Relaxed surfaces of Zn4GeS6 (Cc)

Miller indices refer to the conventional cell with roughly a = 11.7 Å, b = 6.7 Å, c = 11.7 Å, beta = 110.0°. A slab's termination, or an adsorbate's site, needn't be the most stable one. Unless it was free, the lattice is the bulk crystal's, which may come from another functional.

A (101) slab (6 Ge, 36 S and 24 Zn atoms), relaxed in r2SCAN with the first 22 atoms held:
66
Lattice="6.8408 0 0 0 19.1353 0 0 0 22.6162" pbc="T T F"
Ge 5.249 0.076 10.431
S 3.453 1.304 10.378
Ge 5.013 9.644 10.431
S 6.808 10.871 10.378
S 0.216 1.263 10.466
S 5.177 4.85 10.454
Zn 0.721 5.077 10.514
S 1.905 7.236 10.472
S 3.205 10.831 10.466
S 5.084 14.417 10.454
Zn 2.699 14.645 10.514
S 1.516 16.803 10.472
Zn 1.509 9.427 11.483
Zn 1.911 18.994 11.483
Zn 3.92 6.569 11.561
Zn 6.341 16.137 11.561
Zn 4.099 3.11 11.734
Zn 6.162 12.677 11.734
S 1.776 3.623 12.061
S 1.645 13.191 12.061
S 5.147 8.458 12.239
S 5.114 18.026 12.239
S 6.416 5.863 6.579
S 3.845 15.43 6.579
S 3.304 6.155 6.909
S 0.117 15.722 6.909
S 1.625 0.184 7.162
S 5.112 2.453 7.222
S 1.795 9.751 7.162
S 5.149 12.02 7.222
Ge 1.417 5.237 7.273
Ge 2.003 14.804 7.273
Zn 3.686 0.797 7.862
Zn 6.575 10.364 7.862
Zn 4.88 4.607 8.004
Zn 5.382 14.175 8.004
Zn 0.267 1.783 8.109
Zn 3.153 11.351 8.109
Zn 2.82 8.076 8.347
Zn 0.6 17.644 8.347
S 5.188 8.421 8.62
S 5.073 17.988 8.62
S 1.639 3.705 8.754
S 1.782 13.273 8.754
S 5.26 2.466 13.573
S 5.001 12.034 13.573
S 1.703 0.03 13.741
S 1.717 9.598 13.741
S 3.629 6.055 13.905
S 6.632 15.623 13.905
Zn 6.244 0.073 14.032
Zn 4.017 9.641 14.032
Ge 1.996 4.541 14.097
Ge 1.424 14.108 14.097
Zn 5.353 4.614 14.184
Zn 4.908 14.181 14.184
Zn 0.146 8.069 14.456
Zn 3.275 17.636 14.456
S 0.283 5.819 14.821
S 3.137 15.387 14.821
Zn 3.492 1.551 14.909
Zn 6.769 11.119 14.909
S 5.545 9.31 15.703
S 4.716 18.878 15.703
S 2.219 3.191 15.778
S 1.201 12.758 15.778

A (010) slab (6 Ge, 36 S and 24 Zn atoms), relaxed in r2SCAN with the first 26 atoms held:
66
Lattice="11.7444 0 0 3.8392 11.1045 0 0 0 24.6328" pbc="T T F"
S 2.929 1.964 10.39
S 4.764 7.565 10.574
S 10.637 7.565 10.639
S 8.801 1.964 10.822
Zn 7.035 3.546 11.106
Zn 9.953 5.412 11.285
Zn 9.562 10.816 11.327
S 11.732 4.046 12.122
Zn 6.582 7.503 12.115
Ge 3.876 2.682 12.198
S 5.89 1.897 12.332
S 3.853 4.848 12.251
S 13.682 7.45 12.3
S 3.841 10.997 12.27
S 7.793 5.445 12.363
Ge 11.667 8.234 12.434
S 11.644 10.4 12.382
Zn 10.535 1.951 12.517
S 7.78 9.598 12.511
Zn 13.515 5.264 13.305
Zn 6.001 10.964 13.348
Zn 14.827 9.098 13.527
S 4.849 7.516 13.811
S 2.845 2.013 13.994
S 8.717 2.013 14.059
S 10.721 7.516 14.242
S 4.288 6.858 7.158
S 8.377 1.767 7.34
S 7.638 7.611 8.203
Ge 5.429 8.054 8.476
S 5.623 10.284 8.464
Zn 7.649 5.392 8.624
Zn 12.095 11.067 8.703
S 11.727 1.873 8.864
Ge 9.662 2.61 8.869
S 9.792 4.83 8.887
S 13.453 5.394 8.944
S 13.634 9.509 9.049
Zn 7.775 9.78 8.963
S 9.62 11.059 9.025
S 5.814 4.164 9.196
Zn 3.927 5.719 9.247
Zn 4.949 2.065 9.252
Zn 12.915 7.43 9.769
Zn 15.436 10.778 9.865
Zn 12.848 3.55 10.1
Zn 8.895 9.102 14.533
Zn 7.645 5.226 14.768
Zn 5.123 1.877 14.864
Zn 7.879 0.167 15.386
Zn 12.741 7.617 15.381
S 13.606 9.716 15.436
S 5.842 3.957 15.584
S 13.573 5.507 15.607
Zn 11.728 4.228 15.67
S 5.839 10.382 15.746
S 9.5 10.946 15.689
S 7.774 7.425 15.769
Ge 5.709 8.162 15.764
Zn 4.303 5.515 15.93
Zn 15.441 10.944 16.009
Ge 9.382 2.502 16.157
S 9.575 4.731 16.169
S 11.591 2.059 16.43
S 4.425 7.319 17.292
S 8.241 1.306 17.475

A (201) slab (6 Ge, 36 S and 24 Zn atoms), relaxed in r2SCAN with the first 27 atoms held:
66
Lattice="6.8408 0 0 3.4204 14.749 0 0 0 27.5629" pbc="T T F"
Zn 1.911 8.123 11.239
S 5.177 13.216 11.391
Zn 7.562 13.424 11.503
S 5.114 7.006 11.751
S 5.325 0.785 11.96
Zn 4.099 11.228 12.235
Ge 1.592 3.137 12.476
S 3.388 4.344 12.708
S 8.616 11.652 12.672
S 6.625 4.284 12.785
Zn 3.92 14.634 12.865
Zn 4.93 2.683 13.45
S 8.505 7.776 13.602
Zn 6.12 7.984 13.713
S 1.726 1.566 13.961
S 4.936 10.094 14.17
Zn 2.742 5.787 14.445
Ge 8.669 12.446 14.687
S 5.065 6.211 14.882
S 6.873 13.653 14.919
S 3.636 13.593 14.995
Zn 2.921 9.193 15.076
Zn 5.332 11.992 15.66
S 5.177 2.336 15.812
Zn 0.721 2.544 15.924
S 8.535 10.875 16.172
S 1.905 4.653 16.381
S 8.547 9.483 7.109
S 5.172 11.679 7.673
S 3.011 0.363 7.878
Zn 3.753 9.948 7.963
S 5.222 7.778 8.105
S 6.74 0.574 8.243
Zn 7.592 7.822 8.274
Zn 7.161 10.85 8.415
Ge 8.28 14.335 8.372
Zn 4.896 13.559 9.002
S 5.166 3.987 9.274
S 8.534 12.51 9.463
S 1.568 6.256 9.853
Zn 6.173 2.076 10.098
Zn 3.104 4.378 10.099
Ge 5.26 8.481 10.187
S 1.718 2.441 10.386
S 3.469 9.748 10.468
S 7.027 9.693 10.564
Zn 6.377 5.319 10.689
Zn 3.981 0.412 16.617
Ge 5.005 6.877 17.003
S 6.729 8.275 17.032
S 1.768 0.891 17.234
Zn 8.341 6.708 17.209
S 3.245 8.182 17.267
Zn 3.975 3.739 17.45
S 5.059 11.732 17.894
Zn 2.766 11.803 18.211
Zn 6.672 10.171 18.331
S 8.636 14.106 18.258
S 5.351 5.322 18.404
Zn 5.503 1.282 19.413
Ge 1.94 1.309 19.458
S 3.698 2.681 19.532
Zn 6.959 13.007 19.515
S 8.133 11.009 19.801
S 7.137 2.543 20.137
S 5.547 14.26 20.68

A (11-1) slab (4 Ge, 24 S and 16 Zn atoms), relaxed in r2SCAN with the first 19 atoms held:
44
Lattice="6.7979 0 0 0.0395 11.792 0 0 0 23.2003" pbc="T T F"
S 5.957 4.548 9.386
S 2.646 2.419 9.925
S 5.956 8.481 10.103
Zn 1.408 4.414 10.339
Zn 4.922 2.668 10.45
S 6.048 0.537 10.585
Zn 5.02 6.35 10.637
S 2.622 6.46 10.66
Zn 4.624 10.427 10.666
S 1.033 3.457 12.535
Zn 0.383 1.16 12.607
S 4.279 3.42 12.638
S 2.67 0.619 12.708
S 6.072 6.524 12.734
Zn 1.613 7.115 12.733
S 0.834 9.354 12.744
S 4.311 9.332 12.76
Ge 6.068 4.438 13.315
Ge 2.57 10.403 13.507
S 4.082 1.292 6.61
S 2.736 4.459 6.831
S 4.271 7.456 7.113
S 6.233 10.403 7.145
S 0.483 1.792 7.329
S 0.926 7.052 7.342
Ge 2.52 2.433 7.586
Zn 4.606 5.241 7.634
Zn 4.135 11.181 7.655
Ge 6.127 8.347 7.887
Zn 2.531 8.014 8.606
Zn 0.698 11.746 8.624
S 2.708 10.323 9.226
Zn 4.024 1.823 14.287
Zn 5.901 10.001 14.286
S 6.053 0.537 14.596
S 2.644 6.529 14.83
Zn 5.096 6.751 15.005
Zn 1.68 4.364 15.126
S 6.141 4.6 15.546
Zn 1.327 0.743 15.573
Zn 1.362 8.352 15.586
S 2.492 10.438 15.771
S 2.655 2.503 16.029
S 5.98 8.537 16.092

A (001) slab (8 Ge, 48 S and 32 Zn atoms), relaxed in r2SCAN with the first 28 atoms held:
88
Lattice="6.7979 0 0 0.1721 23.6471 0 0 0 25.7952" pbc="T T F"
S 6.127 0.428 12.52
S 4.404 3.448 12.546
S 2.772 6.34 12.52
S 1.049 9.36 12.546
S 6.214 12.251 12.52
S 4.49 15.272 12.546
S 2.858 18.163 12.52
S 1.135 21.183 12.546
S 1.159 3.533 12.615
Zn 5.048 5.762 12.577
S 4.601 9.445 12.615
Zn 1.692 11.674 12.577
S 1.245 15.357 12.615
Zn 5.134 17.585 12.577
S 4.687 21.268 12.615
Zn 1.778 23.497 12.577
Ge 6.194 2.467 13.275
Ge 2.838 8.379 13.275
Ge 6.28 14.291 13.275
Ge 2.924 20.203 13.275
Zn 1.533 5.277 14.258
Zn 4.975 11.189 14.258
Zn 1.619 17.1 14.258
Zn 5.061 23.012 14.258
S 2.641 0.217 14.705
S 6.083 6.128 14.705
S 2.727 12.04 14.705
S 6.169 17.952 14.705
S 0.921 16.289 6.244
S 1.068 4.902 6.344
S 4.49 22.442 6.302
S 4.304 16.806 6.838
S 1.093 22.962 6.867
S 4.482 5.465 7.073
S 6.52 19.534 7.345
S 3.117 1.974 7.4
Zn 6.205 4.073 7.546
Ge 2.724 4.158 7.483
Zn 6.07 15.541 7.495
Ge 2.523 15.585 7.488
Zn 2.821 21.613 7.482
Ge 6.134 21.721 7.482
S 2.752 13.363 7.571
Zn 4.668 18.488 8.509
Zn 1.271 0.925 8.568
Zn 0.986 12.396 9.102
S 6.336 2.531 9.235
S 6.479 10.431 9.178
S 2.947 20.132 9.21
Zn 4.205 6.422 9.307
S 3.096 8.451 9.262
S 6.152 14.229 9.346
Zn 3.972 2.194 9.634
Zn 0.567 19.843 9.585
S 2.763 4.417 9.741
Zn 3.806 13.955 9.686
S 2.675 16.094 9.672
S 6.248 22.013 9.699
Zn 4.357 10.192 10.077
Zn 1.088 8.952 10.198
Zn 4.041 21.9 10.4
S 2.694 0.331 10.499
Zn 0.507 4.345 10.473
Zn 0.497 15.99 10.45
S 6.114 18.028 10.48
S 6.149 6.34 10.615
S 2.869 12.051 10.65
Zn 5.302 8.297 15.013
Zn 4.727 16.066 15.018
Zn 4.726 4.22 15.1
Zn 1.46 21.949 15.087
Zn 1.812 2.307 15.279
Zn 5.332 20.034 15.292
S 6.22 2.382 15.511
S 2.969 8.215 15.481
S 6.237 14.216 15.529
S 2.947 20.106 15.512
Zn 1.883 14.053 15.798
S 2.667 4.26 15.999
Zn 1.898 10.241 15.961
S 6.293 10.271 15.971
S 2.731 16.148 16.017
S 6.197 21.991 15.992
Zn 6.178 12.146 17.326
S 1.272 13.346 18.066
S 2.529 9.938 18.242
Ge 2.903 11.979 18.43
S 4.729 12.947 18.876
